Relaxed point defects in NdZnPO (R-3m)

Each is one defect in a periodic cell, named by the atoms that it adds and removes. Nearby atoms may have rearranged, and its site needn't be the most stable one. Unless it was free, the lattice is the bulk crystal's, which may come from another functional.

One O vacancy (Nd14O13P14Zn14, charge +2), loosely relaxed in r2SCAN:
55
Lattice="-9.9466 -3.4456 0 -7.9573 6.8912 0 -1.9893 -1.1485 -10.3764" pbc="T T T"
Zn -9.937 -3.444 -9.469
Zn -15.9 -0.015 -9.484
Zn -4 -0.005 -9.488
Zn -13.945 3.44 -9.47
Zn -9.959 3.442 -9.494
Zn -11.95 0.027 -9.432
Zn -7.958 0.004 -9.411
P -11.943 -2.282 -8.826
P -7.955 -2.293 -8.77
P -17.898 1.14 -8.821
P -5.96 1.149 -8.762
P -13.932 1.169 -8.769
P -9.948 1.168 -8.773
P -11.952 4.593 -8.814
Nd -9.947 5.741 -6.93
Nd -13.922 -1.17 -6.675
Nd -9.956 -1.172 -6.669
Nd -5.946 -1.149 -6.665
Nd -15.933 2.305 -6.675
Nd -11.923 2.311 -6.673
Nd -7.963 2.321 -6.67
O -11.938 -0.026 -6.083
O -7.961 -0.002 -6.092
O -13.906 3.445 -6.081
O -5.973 3.461 -6.083
O -9.948 3.599 -5.959
O -10.09 -3.525 -5.943
O -3.828 -0.082 -5.939
O -13.976 -1.135 -4.316
O -9.923 -1.133 -4.309
O -5.988 -1.139 -4.313
O -11.921 2.242 -4.317
O -15.878 2.326 -4.317
O -7.966 2.276 -4.311
Nd -11.961 -0.042 -3.702
Nd -7.949 -0.002 -3.708
Nd -13.877 3.437 -3.704
Nd -5.989 3.473 -3.701
Nd -9.763 -3.346 -3.589
Nd -4.161 0.102 -3.586
Nd -9.951 3.268 -3.593
P -1.998 1.106 -1.692
P -11.912 4.597 -1.694
P -7.992 4.596 -1.697
P -7.928 -2.307 -1.623
P -13.917 1.133 -1.632
P -9.959 1.118 -1.615
P -5.99 1.158 -1.602
Zn -9.945 -1.175 -0.935
Zn -5.94 -1.143 -0.904
Zn -15.907 2.268 -0.941
Zn -11.947 2.3 -0.909
Zn -7.978 2.306 -0.91
Zn -3.977 2.298 -0.909
Zn -9.953 5.736 -0.947

One O vacancy (Nd14O13P14Zn14, charge +1, atomic moments summing to 0.4 μB), relaxed in r2SCAN:
55
Lattice="-9.9466 -3.4456 0 -7.9573 6.8912 0 -1.9893 -1.1485 -10.3764" pbc="T T T"
Zn -9.946 -3.444 -9.469
Zn -15.912 -0.007 -9.473
Zn -3.986 -0.001 -9.485
Zn -13.936 3.442 -9.474
Zn -9.956 3.441 -9.486
Zn -11.945 0.017 -9.448
Zn -7.954 0.004 -9.428
P -11.938 -2.283 -8.788
P -7.956 -2.294 -8.765
P -17.904 1.149 -8.787
P -13.93 1.161 -8.762
P -9.947 1.162 -8.764
P -5.959 1.153 -8.758
P -11.941 4.599 -8.795
Nd -9.947 5.739 -6.822
Nd -13.922 -1.161 -6.681
Nd -9.952 -1.159 -6.679
Nd -5.956 -1.152 -6.68
Nd -15.923 2.297 -6.682
Nd -11.93 2.303 -6.684
Nd -7.961 2.307 -6.679
O -11.937 -0.016 -6.076
O -7.957 -0.004 -6.081
O -13.914 3.443 -6.075
O -5.97 3.45 -6.075
O -10.018 -3.487 -6.006
O -3.899 -0.049 -5.998
O -9.951 3.524 -6.007
O -13.952 -1.139 -4.315
O -9.935 -1.14 -4.313
O -5.984 -1.143 -4.314
O -15.894 2.31 -4.317
O -11.939 2.267 -4.318
O -7.96 2.281 -4.314
Nd -11.948 -0.023 -3.7
Nd -7.958 -0.004 -3.7
Nd -13.904 3.443 -3.698
Nd -5.981 3.459 -3.697
Nd -9.833 -3.387 -3.639
Nd -4.095 0.062 -3.637
Nd -9.95 3.312 -3.641
P -1.99 1.129 -1.658
P -11.927 4.588 -1.657
P -7.974 4.59 -1.661
P -7.946 -2.306 -1.618
P -13.926 1.137 -1.623
P -9.956 1.134 -1.615
P -5.977 1.149 -1.603
Zn -9.949 5.742 -0.962
Zn -9.945 -1.156 -0.927
Zn -5.95 -1.147 -0.906
Zn -15.915 2.281 -0.923
Zn -11.945 2.298 -0.91
Zn -7.966 2.301 -0.912
Zn -3.973 2.296 -0.912

One P vacancy (Nd14O14P13Zn14, charge +3), relaxed in r2SCAN:
55
Lattice="-9.9466 -3.4456 0 -7.9573 6.8912 0 -1.9893 -1.1485 -10.3764" pbc="T T T"
Zn -3.992 0.49 -9.61
Zn -14.359 3.197 -9.622
Zn -9.519 3.205 -9.621
Zn -9.951 -3.44 -9.493
Zn -11.928 -0.013 -9.495
Zn -7.97 0.001 -9.494
Zn -15.914 0.002 -9.443
P -11.922 -2.315 -8.72
P -7.96 -2.262 -8.733
P -13.893 1.134 -8.729
P -9.968 1.139 -8.73
P -6.008 1.146 -8.72
P -17.902 1.186 -8.72
Nd -13.942 -1.18 -6.662
Nd -15.876 2.298 -6.661
Nd -7.973 2.333 -6.658
Nd -9.947 -1.146 -6.64
Nd -6.047 -1.107 -6.618
Nd -11.935 2.213 -6.621
Nd -9.872 5.791 -6.581
O -3.982 -0.086 -6.098
O -5.962 3.446 -6.054
O -13.852 3.481 -6.107
O -10.017 3.494 -6.099
O -9.918 -3.449 -6.034
O -11.949 -0.015 -6.042
O -7.967 0.02 -6.041
O -9.959 -1.151 -4.282
O -5.99 -1.138 -4.289
O -15.875 2.309 -4.302
O -11.94 2.264 -4.288
O -7.988 2.338 -4.303
O -3.988 2.255 -4.302
O -9.918 5.762 -4.224
Nd -9.886 -3.423 -3.673
Nd -11.953 -0.026 -3.673
Nd -7.978 0.021 -3.675
Nd -4.01 -0.007 -3.703
Nd -13.911 3.447 -3.703
Nd -9.966 3.423 -3.706
Nd -5.96 3.441 -3.705
P -7.932 -2.292 -1.616
P -13.925 1.146 -1.59
P -9.954 1.119 -1.614
P -5.989 1.155 -1.623
P -11.928 4.588 -1.552
P -2.002 1.136 -1.53
P -7.956 4.594 -1.545
Zn -9.939 5.744 -1.202
Zn -9.886 -1.154 -0.951
Zn -5.992 -1.094 -0.958
Zn -11.916 2.238 -0.956
Zn -7.99 2.247 -0.952
Zn -15.863 2.348 -0.951
Zn -4.05 2.318 -0.943

One P vacancy (Nd14O14P13Zn14, charge -3), loosely relaxed in r2SCAN:
55
Lattice="-9.9466 -3.4456 0 -7.9573 6.8912 0 -1.9893 -1.1485 -10.3764" pbc="T T T"
Zn -9.914 -3.462 -9.415
Zn -3.904 -0.68 -9.403
Zn -15.827 -0.022 -9.431
Zn -11.928 -0.017 -9.415
Zn -7.996 0.069 -9.436
Zn -13.377 3.903 -9.142
Zn -10.629 4.026 -9.077
P -11.99 -2.374 -8.817
P -7.942 -2.251 -8.79
P -5.825 0.972 -8.843
P -17.876 1.103 -8.782
P -13.882 1.228 -8.788
P -10.027 1.338 -8.807
Nd -9.936 -1.145 -6.752
Nd -13.921 -1.162 -6.741
Nd -5.984 -1.169 -6.675
Nd -15.908 2.29 -6.741
Nd -11.947 2.328 -6.679
Nd -7.97 2.303 -6.716
Nd -9.908 5.739 -6.684
O -9.91 -3.423 -6.091
O -11.936 -0.049 -6.101
O -7.97 0.008 -6.107
O -3.968 -0.029 -6.083
O -5.973 3.425 -6.112
O -13.952 3.425 -6.02
O -9.903 3.407 -6.011
O -13.958 -1.131 -4.361
O -9.921 -1.121 -4.356
O -6.018 -1.145 -4.316
O -15.916 2.27 -4.349
O -11.949 2.272 -4.312
O -7.935 2.259 -4.338
O -9.941 5.732 -4.342
Nd -9.952 -3.459 -3.693
Nd -11.943 -0.036 -3.721
Nd -7.968 -0.003 -3.687
Nd -3.959 -0.024 -3.692
Nd -13.928 3.434 -3.669
Nd -9.948 3.449 -3.662
Nd -5.987 3.447 -3.708
P -1.991 1.127 -1.794
P -11.948 4.591 -1.756
P -7.988 4.6 -1.732
P -7.968 -2.324 -1.607
P -13.925 1.128 -1.598
P -9.96 1.134 -1.608
P -5.988 1.143 -1.604
Zn -10.007 -1.186 -0.915
Zn -5.913 -1.19 -0.884
Zn -15.992 2.228 -0.854
Zn -3.92 2.249 -0.936
Zn -11.937 2.377 -0.886
Zn -7.975 2.386 -0.893
Zn -9.974 5.735 -0.924

One P vacancy (Nd14O14P13Zn14, charge -1), loosely relaxed in r2SCAN:
55
Lattice="-9.9466 -3.4456 0 -7.9573 6.8912 0 -1.9893 -1.1485 -10.3764" pbc="T T T"
Zn -3.858 -0.527 -9.463
Zn -10.147 3.843 -9.503
Zn -9.951 -3.445 -9.421
Zn -15.84 -0.07 -9.446
Zn -11.96 0.003 -9.426
Zn -8.016 0.064 -9.429
Zn -13.593 3.785 -9.126
P -12.002 -2.351 -8.791
P -5.871 0.991 -8.808
P -17.868 1.116 -8.787
P -13.931 1.198 -8.761
P -10.031 1.326 -8.818
P -8.026 -2.244 -8.747
Nd -13.941 -1.172 -6.732
Nd -6.039 -1.161 -6.679
Nd -9.965 -1.145 -6.724
Nd -15.911 2.292 -6.705
Nd -11.99 2.292 -6.707
Nd -7.987 2.305 -6.72
Nd -9.913 5.754 -6.71
O -9.962 -3.45 -6.08
O -3.987 -0.073 -6.11
O -11.96 0.005 -6.088
O -7.995 0.019 -6.077
O -5.982 3.42 -6.095
O -9.996 3.463 -6.111
O -13.958 3.436 -6.013
O -13.928 -1.18 -4.342
O -9.96 -1.142 -4.328
O -5.994 -1.145 -4.289
O -15.909 2.286 -4.322
O -11.947 2.293 -4.312
O -7.984 2.305 -4.345
O -9.944 5.741 -4.342
Nd -9.944 -3.452 -3.695
Nd -11.942 -0.012 -3.705
Nd -7.978 0.004 -3.681
Nd -3.98 -0.028 -3.711
Nd -13.931 3.44 -3.659
Nd -5.969 3.43 -3.715
Nd -9.966 3.451 -3.706
P -7.923 4.581 -1.701
P -7.951 -2.307 -1.601
P -13.896 1.127 -1.61
P -9.96 1.141 -1.613
P -5.976 1.142 -1.616
P -1.981 1.111 -1.646
P -11.886 4.631 -1.556
Zn -9.967 -1.151 -0.9
Zn -15.889 2.271 -0.909
Zn -7.965 2.324 -0.914
Zn -3.949 2.26 -0.903
Zn -11.925 2.364 -0.865
Zn -9.863 5.722 -0.946
Zn -5.926 -1.158 -0.844

One P vacancy (Nd14O14P13Zn14, charge +2, atomic moments summing to 0.3 μB), loosely relaxed in r2SCAN:
55
Lattice="-9.9466 -3.4456 0 -7.9573 6.8912 0 -1.9893 -1.1485 -10.3764" pbc="T T T"
Zn -3.99 0.172 -9.55
Zn -14.142 3.33 -9.566
Zn -9.771 3.347 -9.56
Zn -9.944 -3.446 -9.484
Zn -15.901 -0.006 -9.469
Zn -11.936 -0.015 -9.491
Zn -7.975 0.025 -9.487
P -7.95 -2.257 -8.752
P -9.982 1.163 -8.751
P -11.942 -2.326 -8.748
P -5.972 1.131 -8.745
P -17.909 1.157 -8.75
P -13.896 1.153 -8.749
Nd -13.932 -1.171 -6.68
Nd -9.949 -1.154 -6.657
Nd -15.89 2.297 -6.675
Nd -7.968 2.321 -6.674
Nd -6.021 -1.117 -6.644
Nd -11.941 2.243 -6.65
Nd -9.896 5.772 -6.633
O -9.931 -3.455 -6.054
O -3.981 -0.061 -6.096
O -11.94 -0.001 -6.057
O -7.963 0.011 -6.056
O -5.961 3.443 -6.065
O -13.879 3.474 -6.094
O -9.998 3.474 -6.096
O -13.926 -1.179 -4.31
O -9.957 -1.153 -4.294
O -5.98 -1.14 -4.294
O -15.89 2.306 -4.309
O -11.94 2.28 -4.296
O -7.977 2.33 -4.311
O -9.926 5.753 -4.282
Nd -9.922 -3.438 -3.679
Nd -11.943 -0.011 -3.683
Nd -7.969 0.014 -3.679
Nd -3.983 -0.015 -3.702
Nd -13.918 3.449 -3.7
Nd -9.96 3.444 -3.701
Nd -5.958 3.438 -3.706
P -7.947 -2.295 -1.614
P -13.924 1.147 -1.607
P -9.947 1.131 -1.618
P -2 1.12 -1.555
P -5.975 1.155 -1.625
P -11.907 4.603 -1.559
P -7.977 4.607 -1.559
Zn -9.925 -1.147 -0.937
Zn -5.982 -1.114 -0.948
Zn -15.887 2.321 -0.938
Zn -11.923 2.267 -0.947
Zn -7.965 2.277 -0.943
Zn -4.008 2.314 -0.931
Zn -9.937 5.752 -0.898

One P vacancy (Nd14O14P13Zn14, charge -2, atomic moments summing to 0.5 μB), loosely relaxed in r2SCAN:
55
Lattice="-9.9466 -3.4456 0 -7.9573 6.8912 0 -1.9893 -1.1485 -10.3764" pbc="T T T"
Zn -13.893 3.672 -9.54
Zn -9.985 -3.355 -9.427
Zn -15.827 0.001 -9.427
Zn -11.922 0.005 -9.428
Zn -7.957 0.116 -9.424
Zn -9.889 3.642 -9.389
Zn -11.898 4.846 -8.859
P -11.991 -2.288 -8.756
P -7.994 -2.218 -8.791
P -5.917 1.139 -8.754
P -17.777 1.217 -8.769
P -13.871 1.286 -8.815
P -9.978 1.277 -8.786
Nd -13.923 -1.14 -6.75
Nd -9.961 -1.11 -6.735
Nd -5.989 -1.093 -6.703
Nd -15.899 2.341 -6.715
Nd -7.931 2.336 -6.72
Nd -11.927 2.379 -6.721
Nd -9.916 5.77 -6.707
O -9.914 -3.394 -6.074
O -15.902 0.041 -6.086
O -3.966 0.027 -6.062
O -11.943 0.052 -6.099
O -7.98 0.051 -6.085
O -13.927 3.489 -6.082
O -9.912 3.459 -6.06
O -13.94 -1.104 -4.354
O -9.952 -1.106 -4.342
O -6.008 -1.114 -4.329
O -15.925 2.31 -4.329
O -11.943 2.323 -4.347
O -7.943 2.318 -4.32
O -9.937 5.75 -4.335
Nd -9.965 -3.406 -3.692
Nd -11.947 -0.001 -3.715
Nd -7.973 0.026 -3.695
Nd -3.97 0.032 -3.71
Nd -13.94 3.469 -3.711
Nd -9.948 3.464 -3.697
Nd -5.967 3.464 -3.699
P -2.018 1.119 -1.711
P -11.996 4.597 -1.745
P -7.997 -2.277 -1.615
P -13.923 1.134 -1.614
P -9.969 1.129 -1.615
P -5.97 1.183 -1.61
P -7.982 4.619 -1.616
Zn -10.035 5.762 -0.962
Zn -5.997 -1.115 -0.94
Zn -15.899 2.32 -0.912
Zn -11.939 2.346 -0.939
Zn -7.981 2.333 -0.914
Zn -10.086 -1.207 -0.811
Zn -3.882 2.25 -0.811

One P vacancy (Nd14O14P13Zn14, charge -4, atomic moments summing to 0.5 μB), loosely relaxed in r2SCAN:
55
Lattice="-9.9466 -3.4456 0 -7.9573 6.8912 0 -1.9893 -1.1485 -10.3764" pbc="T T T"
Zn -9.92 -3.442 -9.408
Zn -15.884 -0.006 -9.412
Zn -11.916 -0.011 -9.399
Zn -7.99 0.024 -9.417
Zn -3.96 -0.69 -9.273
Zn -13.305 3.879 -9.136
Zn -10.761 3.989 -9.048
P -11.981 -2.333 -8.803
P -7.905 -2.292 -8.801
P -17.916 1.137 -8.79
P -5.894 1.063 -8.819
P -13.898 1.202 -8.791
P -9.977 1.27 -8.795
Nd -9.934 -1.145 -6.783
Nd -15.903 2.297 -6.754
Nd -13.921 -1.153 -6.75
Nd -5.96 -1.159 -6.703
Nd -11.936 2.313 -6.703
Nd -7.969 2.297 -6.746
Nd -9.93 5.741 -6.717
O -9.907 -3.433 -6.1
O -11.934 -0.055 -6.1
O -7.964 0.002 -6.111
O -3.973 -0.001 -6.062
O -5.975 3.434 -6.115
O -13.939 3.428 -6.029
O -9.903 3.411 -6.012
O -13.952 -1.119 -4.359
O -9.92 -1.123 -4.36
O -15.909 2.278 -4.356
O -7.929 2.251 -4.35
O -9.943 5.742 -4.357
O -6.011 -1.145 -4.321
O -11.946 2.266 -4.317
Nd -9.955 -3.459 -3.708
Nd -11.939 -0.036 -3.722
Nd -7.962 -0.008 -3.704
Nd -3.955 -0.016 -3.691
Nd -13.917 3.436 -3.682
Nd -9.941 3.454 -3.675
Nd -5.987 3.452 -3.719
P -1.991 1.126 -1.778
P -11.936 4.589 -1.774
P -7.973 4.59 -1.769
P -7.968 -2.318 -1.61
P -13.925 1.134 -1.606
P -9.95 1.134 -1.609
P -5.976 1.14 -1.609
Zn -10.019 -1.191 -0.891
Zn -5.897 -1.197 -0.889
Zn -16.002 2.23 -0.859
Zn -3.914 2.255 -0.91
Zn -11.933 2.375 -0.883
Zn -7.959 2.39 -0.879
Zn -9.947 5.724 -0.89

One Nd vacancy (Nd13O14P14Zn14, charge -3), loosely relaxed in r2SCAN:
55
Lattice="-9.9466 -3.4456 0 -7.9573 6.8912 0 -1.9893 -1.1485 -10.3764" pbc="T T T"
Zn -15.94 0.008 -9.476
Zn -11.94 -0.013 -9.481
Zn -7.963 -0.004 -9.491
Zn -13.915 3.465 -9.484
Zn -10.005 -3.472 -9.362
Zn -3.95 -0.022 -9.378
Zn -9.957 3.493 -9.367
P -11.944 -2.268 -8.762
P -7.973 -2.293 -8.812
P -17.894 1.145 -8.755
P -13.928 1.163 -8.805
P -9.945 1.163 -8.809
P -5.973 1.152 -8.804
P -11.956 4.597 -8.764
Nd -13.915 -1.167 -6.684
Nd -5.966 -1.154 -6.685
Nd -9.956 -1.145 -6.683
Nd -15.941 2.303 -6.684
Nd -11.925 2.32 -6.684
Nd -7.951 2.308 -6.679
O -11.942 0.023 -6.072
O -7.957 0.001 -6.083
O -13.943 3.429 -6.072
O -5.942 3.441 -6.071
O -9.64 -3.252 -6.002
O -4.289 0.166 -6.01
O -9.936 3.102 -6.015
O -6.013 -1.2 -4.294
O -13.885 -1.103 -4.289
O -9.971 -1.08 -4.29
O -15.901 2.24 -4.288
O -11.996 2.312 -4.293
O -7.891 2.288 -4.291
O -9.944 5.752 -4.164
Nd -9.975 -3.455 -3.763
Nd -3.948 -0.021 -3.775
Nd -9.943 3.485 -3.781
Nd -11.933 0.028 -3.689
Nd -7.959 -0.006 -3.704
Nd -13.957 3.433 -3.69
Nd -5.946 3.431 -3.688
P -9.933 1.167 -1.654
P -11.948 4.587 -1.655
P -7.985 -2.314 -1.619
P -13.916 1.139 -1.63
P -5.959 1.125 -1.644
P -1.981 1.15 -1.618
P -7.952 4.597 -1.621
Zn -5.986 -1.178 -0.932
Zn -9.951 -1.126 -0.879
Zn -15.915 2.288 -0.876
Zn -11.926 2.308 -0.936
Zn -7.94 2.325 -0.931
Zn -3.955 2.284 -0.923
Zn -9.95 5.741 -0.901

One interstitial O atom (Nd14O15P14Zn14, charge -2), loosely relaxed in r2SCAN:
57
Lattice="-9.9466 -3.4456 0 -7.9573 6.8912 0 -1.9893 -1.1485 -10.3764" pbc="T T T"
Zn -9.947 -3.448 -9.48
Zn -15.927 -0.006 -9.493
Zn -11.952 0.001 -9.481
Zn -7.967 0.005 -9.489
Zn -3.975 0.007 -9.484
Zn -9.954 3.427 -9.495
Zn -13.944 3.453 -9.473
P -11.932 -2.297 -8.782
P -7.956 -2.278 -8.781
P -17.93 1.147 -8.798
P -5.962 1.141 -8.799
P -13.933 1.176 -8.796
P -9.961 1.154 -8.785
P -11.937 4.598 -8.806
Nd -13.907 -1.066 -6.718
Nd -9.946 -1.148 -6.7
Nd -7.895 2.235 -6.715
Nd -15.997 2.283 -6.717
Nd -5.855 -1.209 -6.603
Nd -11.929 2.436 -6.601
Nd -10.065 5.685 -6.602
O -3.974 0.18 -6.151
O -14.079 3.36 -6.153
O -9.791 3.357 -6.153
O -9.96 -3.433 -6.093
O -11.918 0.001 -6.092
O -7.965 -0.018 -6.092
O -5.968 3.451 -6.086
O -11.935 4.594 -5.223
O -13.944 -1.151 -4.328
O -9.95 -1.145 -4.33
O -6.121 -1.061 -4.268
O -11.941 2.122 -4.268
O -15.901 2.285 -4.327
O -7.952 2.322 -4.328
O -9.796 5.833 -4.265
Nd -3.989 -0.137 -3.818
Nd -13.809 3.505 -3.814
Nd -10.065 3.513 -3.816
Nd -9.866 -3.423 -3.708
Nd -11.959 -0.078 -3.704
Nd -8.017 0.061 -3.71
Nd -5.964 3.444 -3.712
P -7.938 -2.296 -1.63
P -13.93 1.148 -1.643
P -5.96 1.14 -1.648
P -1.987 1.128 -1.629
P -9.963 1.157 -1.631
P -11.936 4.595 -1.621
P -7.964 4.577 -1.647
Zn -15.918 2.3 -0.951
Zn -3.974 2.294 -0.95
Zn -9.933 5.743 -0.959
Zn -9.939 -1.141 -0.937
Zn -5.966 -1.132 -0.934
Zn -11.946 2.294 -0.942
Zn -7.953 2.288 -0.948

One interstitial P atom (Nd14O14P15Zn14, charge +1), loosely relaxed in r2SCAN:
57
Lattice="-9.9466 -3.4456 0 -7.9573 6.8912 0 -1.9893 -1.1485 -10.3764" pbc="T T T"
Zn -14.516 3.389 -9.827
Zn -11.836 -0.052 -9.464
Zn -15.958 0.047 -9.495
Zn -3.996 0.02 -9.483
P -12.303 2.895 -9.481
Zn -9.975 -3.374 -9.45
Zn -7.875 0.065 -9.439
Zn -9.757 3.487 -9.425
P -13.863 1.253 -8.772
P -11.94 -2.289 -8.716
P -8.01 -2.209 -8.721
P -17.833 1.242 -8.717
P -9.831 1.162 -8.73
P -5.908 1.231 -8.735
P -11.79 4.728 -8.507
Nd -5.962 -1.109 -6.656
Nd -15.889 2.341 -6.651
Nd -7.909 2.328 -6.655
Nd -13.892 -1.128 -6.648
Nd -9.93 -1.107 -6.649
Nd -11.838 2.322 -6.604
Nd -9.877 5.78 -6.578
O -15.87 0.04 -6.057
O -13.886 3.461 -6.084
O -9.897 -3.392 -6.021
O -11.915 0.019 -6.036
O -7.953 0.038 -6.046
O -3.955 0.035 -6.042
O -9.867 3.467 -5.991
O -13.917 -1.116 -4.287
O -9.949 -1.112 -4.274
O -5.995 -1.106 -4.321
O -15.929 2.316 -4.292
O -11.919 2.308 -4.255
O -7.926 2.323 -4.279
O -9.932 5.776 -4.234
Nd -9.922 -3.402 -3.661
Nd -11.935 0.012 -3.668
Nd -7.964 0.035 -3.686
Nd -4.003 0.037 -3.697
Nd -9.921 3.448 -3.66
Nd -13.941 3.467 -3.739
Nd -5.956 3.473 -3.686
P -12.084 4.603 -1.803
P -7.986 -2.274 -1.603
P -2.014 1.135 -1.565
P -13.951 1.152 -1.602
P -9.951 1.157 -1.576
P -5.974 1.209 -1.604
P -7.954 4.626 -1.555
Zn -10.041 5.696 -1.171
Zn -6.079 -1.03 -1.042
Zn -11.961 2.284 -1.036
Zn -9.968 -1.145 -0.89
Zn -7.957 2.326 -0.871
Zn -3.975 2.314 -0.893
Zn -15.903 2.354 -0.899

One interstitial P atom (Nd14O14P15Zn14, charge +3), loosely relaxed in r2SCAN:
57
Lattice="-9.9466 -3.4456 0 -7.9573 6.8912 0 -1.9893 -1.1485 -10.3764" pbc="T T T"
Zn -15.901 -0.021 -9.552
Zn -7.92 0.067 -9.564
Zn -4.03 0.12 -9.565
P -11.92 2.371 -9.616
Zn -9.952 -3.404 -9.483
Zn -11.965 -0.296 -9.545
Zn -14.266 3.612 -9.544
Zn -9.644 3.647 -9.531
P -13.826 1.278 -8.769
P -10.092 1.279 -8.753
P -11.974 -2.408 -8.69
P -8.087 -2.136 -8.695
P -17.738 1.235 -8.713
P -5.98 1.185 -8.739
P -11.931 4.449 -8.745
Nd -13.929 -1.141 -6.636
Nd -9.981 -1.112 -6.61
Nd -6.007 -1.094 -6.634
Nd -15.908 2.369 -6.61
Nd -7.935 2.366 -6.622
Nd -9.924 5.758 -6.607
Nd -11.935 2.34 -6.475
O -3.98 -0.007 -6.069
O -15.885 0.058 -6.057
O -7.995 0.066 -6.064
O -9.951 -3.402 -6.027
O -11.965 0.039 -6.031
O -13.916 3.504 -6.027
O -9.933 3.472 -6.012
O -13.926 -1.136 -4.291
O -9.961 -1.11 -4.271
O -5.997 -1.087 -4.288
O -15.906 2.35 -4.274
O -7.946 2.359 -4.267
O -9.945 5.772 -4.255
O -11.927 2.344 -4.179
Nd -9.934 -3.405 -3.67
Nd -11.948 0.018 -3.66
Nd -7.974 0.049 -3.696
Nd -3.993 0.029 -3.698
Nd -13.943 3.513 -3.658
Nd -5.946 3.491 -3.695
Nd -9.927 3.49 -3.642
P -7.954 -2.26 -1.604
P -9.943 1.135 -1.563
P -13.917 1.172 -1.613
P -5.961 1.197 -1.616
P -2.007 1.186 -1.597
P -11.977 4.663 -1.567
P -7.91 4.655 -1.571
Zn -9.931 -1.182 -0.963
Zn -6.036 -1.06 -0.962
Zn -11.955 2.332 -1.011
Zn -7.929 2.324 -1.012
Zn -15.841 2.373 -0.961
Zn -9.94 5.811 -1.011
Zn -3.988 2.343 -0.948

One interstitial P atom (Nd14O14P15Zn14, charge -1), loosely relaxed in r2SCAN:
57
Lattice="-9.9466 -3.4456 0 -7.9573 6.8912 0 -1.9893 -1.1485 -10.3764" pbc="T T T"
Zn -4.09 0.4 -9.614
Zn -14.246 3.31 -9.612
P -4.846 -1.766 -9.483
Zn -10.091 -3.451 -9.429
Zn -7.926 -0.062 -9.431
Zn -11.879 0.004 -9.445
Zn -15.872 0.112 -9.427
Zn -9.729 3.32 -9.444
P -12.019 -2.288 -8.76
P -8.115 -2.35 -8.781
P -13.844 1.175 -8.759
P -6.07 1.308 -8.757
P -9.872 1.061 -8.729
P -17.828 1.193 -8.718
P -11.402 4.297 -8.228
Nd -5.875 -1.206 -6.762
Nd -13.947 -1.163 -6.679
Nd -9.894 -1.155 -6.678
Nd -15.893 2.294 -6.674
Nd -11.892 2.204 -6.583
Nd -7.926 2.288 -6.65
Nd -9.869 5.761 -6.555
O -11.929 -0.123 -6.05
O -7.898 -0.025 -6.073
O -3.953 0.021 -6.051
O -13.921 3.399 -6.069
O -9.863 -3.409 -6.016
O -5.958 3.456 -6.039
O -9.849 3.39 -5.947
O -5.948 -1.173 -4.334
O -13.959 -1.138 -4.306
O -9.901 -1.121 -4.304
O -15.93 2.274 -4.282
O -11.924 2.268 -4.263
O -7.906 2.264 -4.259
O -9.919 5.743 -4.22
Nd -9.912 -3.416 -3.657
Nd -11.932 -0.033 -3.702
Nd -7.908 -0.024 -3.71
Nd -4 0.001 -3.698
Nd -13.928 3.432 -3.715
Nd -5.964 3.45 -3.662
Nd -9.928 3.409 -3.64
P -2 1.236 -1.766
P -12.019 4.518 -1.763
P -7.973 -2.313 -1.616
P -9.918 1.127 -1.604
P -5.962 1.121 -1.601
P -13.936 1.161 -1.602
P -7.977 4.6 -1.526
Zn -10.007 5.767 -1.201
Zn -9.943 -1.16 -0.937
Zn -5.999 -1.171 -0.93
Zn -15.903 2.314 -0.862
Zn -11.904 2.258 -0.949
Zn -7.938 2.277 -0.874
Zn -4.017 2.331 -0.943

One interstitial P atom (Nd14O14P15Zn14, charge -3), relaxed in r2SCAN:
57
Lattice="-9.9466 -3.4456 0 -7.9573 6.8912 0 -1.9893 -1.1485 -10.3764" pbc="T T T"
Zn -9.947 -3.442 -9.47
Zn -15.921 -0.005 -9.483
Zn -11.949 0 -9.468
Zn -7.965 0.003 -9.477
Zn -13.942 3.455 -9.476
Zn -3.972 -0.013 -9.45
Zn -9.959 3.433 -9.45
P -11.933 -2.292 -8.77
P -7.962 -2.278 -8.77
P -17.922 1.146 -8.794
P -9.956 1.149 -8.77
P -5.956 1.144 -8.796
P -13.933 1.172 -8.798
P -11.94 4.59 -8.789
Nd -9.947 -1.148 -6.689
Nd -13.91 -1.04 -6.704
Nd -7.872 2.235 -6.703
Nd -16.01 2.261 -6.709
Nd -5.951 -1.18 -6.643
Nd -11.916 2.342 -6.642
Nd -9.983 5.748 -6.635
O -4.004 0.274 -6.168
O -14.15 3.285 -6.169
O -9.689 3.339 -6.164
O -9.919 -3.397 -6.079
O -11.903 -0.047 -6.083
O -8.014 -0.002 -6.081
O -5.967 3.447 -6.071
P -11.936 4.595 -5.191
O -13.959 -1.099 -4.301
O -9.948 -1.147 -4.31
O -15.942 2.25 -4.302
O -7.901 2.301 -4.301
O -6.224 -1.035 -4.218
O -11.909 2.025 -4.216
O -9.723 5.909 -4.214
Nd -9.849 -3.406 -3.671
Nd -11.951 -0.106 -3.679
Nd -4.001 -0.043 -3.74
Nd -8.043 0.065 -3.678
Nd -13.89 3.444 -3.748
Nd -5.968 3.447 -3.692
Nd -9.963 3.479 -3.739
P -7.939 -2.291 -1.588
P -13.933 1.144 -1.616
P -5.96 1.149 -1.613
P -1.984 1.126 -1.588
P -9.957 1.154 -1.589
P -11.935 4.596 -1.594
P -7.954 4.578 -1.611
Zn -9.943 -1.142 -0.904
Zn -5.955 -1.133 -0.929
Zn -15.917 2.298 -0.911
Zn -11.945 2.302 -0.942
Zn -7.947 2.295 -0.905
Zn -3.969 2.296 -0.92
Zn -9.937 5.733 -0.907
